Relaxed structures: Cmc21 Bi2GeO5(110) on Cmc21 HfGeTe4(010)

2 cells of Bi2GeO5(110) on 2 of HfGeTe4(010), with [1-10] along [100]; the film is strained by +3.0% and −4.1% in the plane and +1.4% along its normal. The learned potential PET-MAD placed the film on the substrate, for up to three pairs of terminations. DFT then relaxed up to 6 Å on each side of the interface, with the rest of the substrate held and the rest of the film rigid, and the same atoms of each slab alone.

The interface (32 Bi, 28 Ge, 12 Hf, 80 O and 48 Te atoms), relaxed in r2SCAN+rVV10:
200
Lattice="7.9606 0 0 0 11.0356 0 0 0 60.48" pbc="T T F"
Te 0.003 10.693 7.426
Te 3.983 10.693 7.426
Te 0.002 2.099 8.671
Te 3.982 2.099 8.671
Te 1.984 8.017 9.014
Te 5.965 8.017 9.014
Hf 1.988 0.031 9.553
Hf 5.969 0.031 9.553
Te 1.99 4.679 10.679
Te 5.97 4.679 10.679
Ge 3.977 7.636 10.778
Ge 7.958 7.636 10.778
Ge 1.988 2.111 11.456
Ge 5.969 2.111 11.456
Te -0.001 10.209 11.56
Te 3.98 10.209 11.56
Hf 0 5.528 12.68
Hf 3.98 5.528 12.68
Te 0 2.525 13.204
Te 3.98 2.525 13.204
Te 1.99 7.589 13.512
Te 5.97 7.589 13.512
Te 1.99 5.193 14.846
Te 5.97 5.193 14.846
Te 1.99 10.711 15.463
Te 5.97 10.711 15.463
Te 1.99 2.071 16.797
Te 5.97 2.071 16.797
Te 0 8.043 17.105
Te 3.98 8.043 17.105
Hf 0 0.01 17.628
Hf 3.98 0.01 17.628
Te 0 4.68 18.777
Te 3.98 4.68 18.777
Ge 1.99 7.607 18.851
Ge 5.97 7.607 18.851
Ge 0 2.09 19.555
Ge 3.98 2.09 19.555
Te 1.99 10.198 19.629
Te 5.97 10.198 19.629
Hf 1.99 5.528 20.778
Hf 5.97 5.528 20.778
Te 1.99 2.525 21.301
Te 5.97 2.525 21.301
Te 0 7.589 21.609
Te 3.98 7.589 21.609
Te 0 5.193 22.943
Te 3.98 5.193 22.943
Te 0 10.711 23.56
Te 3.98 10.711 23.56
Te 0 2.071 24.894
Te 3.98 2.071 24.894
Te 1.99 8.043 25.202
Te 5.97 8.043 25.202
Hf 1.99 0.007 25.723
Hf 5.975 0.005 25.725
Te 1.999 4.7 26.881
Te 5.998 4.689 26.876
Ge 3.985 7.631 26.957
Ge 7.951 7.616 26.955
Ge 1.957 2.103 27.623
Ge 6.033 2.103 27.642
Te 0.002 10.204 27.722
Te 3.984 10.215 27.727
Hf 7.959 5.534 28.89
Hf 4.009 5.563 28.881
Te 3.989 2.581 29.313
Te 0.034 2.51 29.448
Te 1.942 7.665 29.629
Te 5.957 7.582 29.759
Te 2.053 5.31 31.016
Te 6.039 5.103 31.113
Bi 4.235 1.712 32.555
O 5.993 2.899 32.561
O 3.032 9.946 32.607
Bi 4.217 7.968 32.769
O 3.023 3.483 32.897
O 5.809 9.115 33.424
O 0.328 4.065 34.018
Ge 2.019 10.021 33.991
O 5.317 6.617 34.092
Bi 7.224 2.063 34.215
Ge 2.03 4.159 34.162
O 0.355 9.809 34.224
Bi 7.214 7.735 34.342
O 5.185 1.205 34.353
O 2.451 5.863 34.475
O 2.385 0.64 34.616
O 2.873 8.543 34.816
Bi 5.074 4.925 35.543
O 2.669 3.347 35.635
Bi 5.049 10.376 35.64
Ge 2.59 7.063 35.806
O 6.671 3.117 36.041
Ge 2.604 1.639 36.085
O 6.612 8.649 36.148
O 6.743 0.366 36.35
O 6.745 5.933 36.336
O 4.044 6.591 36.624
O 4.017 1.041 36.853
O 1.272 7.144 36.896
O 1.254 1.489 37.14
Bi 0.422 4.703 37.244
Bi 0.448 10.247 37.244
Bi 6.009 1.969 37.79
O 4.917 4.191 37.9
Bi 5.998 7.455 37.861
O 4.909 9.636 37.925
O 7.635 3.227 38.77
O 7.635 8.745 38.77
O 7.687 0.457 38.895
O 7.687 5.974 38.895
O 2.114 4.276 38.984
O 2.114 9.794 38.984
Ge 3.804 4.51 39.184
Ge 3.804 10.027 39.184
Bi 1.247 1.966 39.584
Bi 1.247 7.484 39.584
O 3.989 0.697 39.708
O 3.989 6.215 39.708
O 4.274 3.449 40.565
O 4.274 8.967 40.565
Bi 6.991 4.747 40.709
Bi 6.991 10.265 40.709
Ge 4.425 1.747 41.109
Ge 4.425 7.265 41.109
O 6.091 1.412 41.37
O 0.541 3.191 41.392
O 6.091 6.93 41.37
O 0.541 8.708 41.392
O 0.607 0.446 41.523
O 0.607 5.964 41.523
O 3.313 1.502 42.4
O 3.313 7.02 42.4
Bi 2.255 4.72 42.531
Bi 2.255 10.237 42.531
Bi 7.731 1.978 43.018
Bi 7.731 7.496 43.018
O 6.606 4.176 43.119
O 6.606 9.694 43.119
O 1.411 3.227 44.018
O 1.411 8.745 44.018
O 1.463 0.457 44.144
O 1.463 5.974 44.144
O 3.851 4.276 44.233
O 3.851 9.794 44.233
Ge 5.54 4.51 44.433
Ge 5.54 10.027 44.433
Bi 2.983 1.966 44.833
Bi 2.983 7.484 44.833
O 5.726 0.697 44.957
O 5.726 6.215 44.957
O 6.011 3.449 45.814
O 6.011 8.967 45.814
Bi 0.767 4.747 45.958
Bi 0.767 10.265 45.958
Ge 6.162 1.747 46.357
Ge 6.162 7.265 46.357
O 7.827 1.412 46.618
O 2.278 3.191 46.641
O 7.827 6.93 46.618
O 2.278 8.708 46.641
O 2.343 0.446 46.771
O 2.343 5.964 46.771
O 5.05 1.502 47.649
O 5.05 7.02 47.649
Bi 3.987 4.734 47.716
Bi 3.987 10.252 47.716
Bi 1.572 1.997 48.299
Bi 1.572 7.515 48.299
O 0.714 4.225 48.475
O 0.714 9.743 48.475
O 5.911 3.858 48.852
O 5.911 9.376 48.852
O 3.233 3.216 49.217
O 3.233 8.734 49.217
O 3.391 0.407 49.457
O 3.391 5.925 49.457
Ge 7.372 4.397 49.586
Ge 7.372 9.915 49.586
O 7.239 0.593 50.022
Bi 4.904 2.18 49.968
O 7.239 6.111 50.022
Bi 4.904 7.698 49.968
O 7.574 3.338 51.028
O 7.574 8.856 51.028
Bi 2.739 4.994 51.254
Bi 2.739 10.511 51.254
O 1.644 1.463 51.36
Ge 7.91 1.605 51.367
O 4.764 3.971 51.445
O 1.644 6.981 51.36
Ge 7.91 7.123 51.367
O 4.764 9.489 51.445
O 3.968 0.704 52.546
O 3.968 6.222 52.546
O 6.948 1.097 52.717
O 6.948 6.615 52.717
Bi 5.544 5.029 53.067
Bi 5.544 10.547 53.067

The strained slab of Cmc21 Bi2GeO5(110) alone (32 Bi, 16 Ge and 80 O atoms), relaxed in r2SCAN+rVV10:
128
Lattice="7.9606 0 0 0 11.0356 0 0 0 33.6" pbc="T T F"
Bi 4.454 2.275 6.526
Bi 4.453 7.792 6.526
O 3.047 3.864 6.86
O 3.048 9.383 6.861
O 6.031 8.971 7.05
O 6.031 3.454 7.051
O 5.215 1.229 8.157
O 0.388 4.223 8.238
Ge 2.084 4.366 8.21
O 5.215 6.747 8.158
O 0.388 9.741 8.237
Ge 2.084 9.884 8.211
Bi 7.266 2.228 8.347
Bi 7.266 7.745 8.347
O 2.425 0.582 8.554
O 2.426 6.099 8.554
O 2.772 3.354 9.546
O 2.772 8.872 9.546
Bi 5.088 4.942 9.606
Bi 5.088 10.461 9.606
Ge 2.624 1.644 9.995
Ge 2.624 7.162 9.995
O 6.619 3.171 10.129
O 6.619 8.689 10.129
O 6.755 0.461 10.356
O 6.755 5.978 10.356
O 4.067 1.073 10.747
O 4.067 6.59 10.747
O 1.299 1.516 11.087
O 1.299 7.034 11.087
Bi 0.456 4.769 11.272
Bi 0.456 10.287 11.273
Bi 6.006 1.995 11.871
O 4.91 4.192 11.923
Bi 6.006 7.513 11.87
O 4.91 9.71 11.923
O 7.639 3.256 12.794
O 7.639 8.774 12.794
O 7.691 0.486 12.92
O 7.691 6.004 12.92
O 2.118 4.306 13.009
O 2.118 9.823 13.009
Ge 3.807 4.539 13.209
Ge 3.807 10.057 13.209
Bi 1.25 1.996 13.609
Bi 1.25 7.514 13.609
O 3.993 0.727 13.733
O 3.993 6.244 13.733
O 4.278 3.478 14.59
O 4.278 8.996 14.59
Bi 6.995 4.776 14.734
Bi 6.995 10.294 14.734
Ge 4.429 1.776 15.133
Ge 4.429 7.294 15.133
O 6.095 1.441 15.394
O 0.545 3.22 15.417
O 6.095 6.959 15.394
O 0.545 8.738 15.417
O 0.61 0.475 15.547
O 0.61 5.993 15.547
O 3.317 1.531 16.425
O 3.317 7.049 16.425
Bi 2.259 4.749 16.555
Bi 2.259 10.267 16.555
Bi 7.735 2.007 17.043
Bi 7.735 7.525 17.043
O 6.61 4.205 17.144
O 6.61 9.723 17.144
O 1.415 3.256 18.043
O 1.415 8.774 18.043
O 1.467 0.486 18.168
O 1.467 6.004 18.168
O 3.855 4.306 18.257
O 3.855 9.823 18.257
Ge 5.544 4.539 18.457
Ge 5.544 10.057 18.457
Bi 2.987 1.996 18.857
Bi 2.987 7.514 18.857
O 5.73 0.727 18.981
O 5.73 6.244 18.981
O 6.014 3.478 19.838
O 6.014 8.996 19.838
Bi 0.771 4.776 19.983
Bi 0.771 10.294 19.983
Ge 6.165 1.776 20.382
Ge 6.165 7.294 20.382
O 7.831 1.441 20.643
O 7.831 6.959 20.643
O 2.281 3.22 20.665
O 2.281 8.738 20.665
O 2.347 0.475 20.796
O 2.347 5.993 20.796
O 5.053 1.531 21.674
Bi 3.991 4.764 21.74
O 5.053 7.049 21.674
Bi 3.991 10.281 21.74
Bi 1.575 2.026 22.324
Bi 1.575 7.544 22.324
O 0.718 4.255 22.5
O 0.718 9.772 22.5
O 5.915 3.887 22.876
O 5.915 9.405 22.876
O 3.237 3.245 23.241
O 3.237 8.763 23.241
O 3.394 0.436 23.482
O 3.394 5.954 23.482
Ge 7.376 4.426 23.61
Ge 7.376 9.944 23.61
O 7.243 0.622 24.047
Bi 4.908 2.21 23.993
O 7.243 6.14 24.047
Bi 4.908 7.727 23.993
O 7.578 3.367 25.053
O 7.578 8.885 25.053
Bi 2.743 5.023 25.279
Bi 2.743 10.541 25.279
O 1.648 1.492 25.384
Ge 7.913 1.634 25.392
O 1.648 7.01 25.384
Ge 7.913 7.152 25.392
O 4.767 4 25.47
O 4.767 9.518 25.47
O 3.972 0.733 26.571
O 3.972 6.251 26.571
O 6.952 1.126 26.741
O 6.952 6.644 26.741
Bi 5.548 5.058 27.092
Bi 5.548 10.576 27.092
